Relaxed structures: LiGeNO

In LiGeNO, a fraction x of the Ge atoms was replaced by Zr. Every composition used one cell of 8 atoms with 2 of these sites, and the atoms and the lattice relaxed.

LiGeNO (Pmmn), relaxed in r2SCAN+D3(BJ):
{"group": "Pmmn", "origin": 2, "cell": {"a": 2.863, "b": 4.002, "c": 5.944}, "sites": [["Ge", "2a", 0.25, 0.25, 0.3685], ["Li", "2a", 0.25, 0.25, 0.8911], ["N", "2b", 0.25, 0.75, 0.4042], ["O", "2b", 0.25, 0.75, 0.8532]]}

Li2ZrGeN2O2 (Pmm2), unstable to distortion according to a learned potential, relaxed in PBEsol:
{"group": "Pmm2", "cell": {"a": 3.086, "b": 4.105, "c": 6.313}, "sites": [["Ge", "1d", 0.5, 0.5, 0.3552], ["Li", "1a", 0, 0, 0.1402], ["Li", "1d", 0.5, 0.5, 0.9281], ["N", "1b", 0, 0.5, 0.5614], ["N", "1c", 0.5, 0, 0.3799], ["O", "1b", 0, 0.5, 0.1403], ["O", "1c", 0.5, 0, 0.8579], ["Zr", "1a", 0, 0, 0.6369]]}

Li2ZrGeN2O2 (Pmm2), unstable to distortion according to a learned potential, relaxed in r2SCAN+D3(BJ):
{"group": "Pmm2", "cell": {"a": 3.075, "b": 4.1, "c": 6.261}, "sites": [["Ge", "1d", 0.5, 0.5, 0.3546], ["Li", "1a", 0, 0, 0.1363], ["Li", "1d", 0.5, 0.5, 0.9288], ["N", "1b", 0, 0.5, 0.5619], ["N", "1c", 0.5, 0, 0.3784], ["O", "1b", 0, 0.5, 0.1403], ["O", "1c", 0.5, 0, 0.8624], ["Zr", "1a", 0, 0, 0.6374]]}

LiZrNO (Pmmn), unstable to distortion according to a learned potential, relaxed in r2SCAN:
{"group": "Pmmn", "origin": 2, "cell": {"a": 3.218, "b": 4.313, "c": 6.305}, "sites": [["Li", "2a", 0.25, 0.25, 0.8851], ["N", "2b", 0.25, 0.75, 0.4017], ["O", "2b", 0.25, 0.75, 0.8664], ["Zr", "2a", 0.25, 0.25, 0.3555]]}

LiZrNO (Pmmn), unstable to distortion according to a learned potential, relaxed in r2SCAN+D3(BJ):
{"group": "Pmmn", "origin": 2, "cell": {"a": 3.205, "b": 4.302, "c": 6.24}, "sites": [["Li", "2a", 0.25, 0.25, 0.8841], ["N", "2b", 0.25, 0.75, 0.4004], ["O", "2b", 0.25, 0.75, 0.8695], ["Zr", "2a", 0.25, 0.25, 0.3541]]}
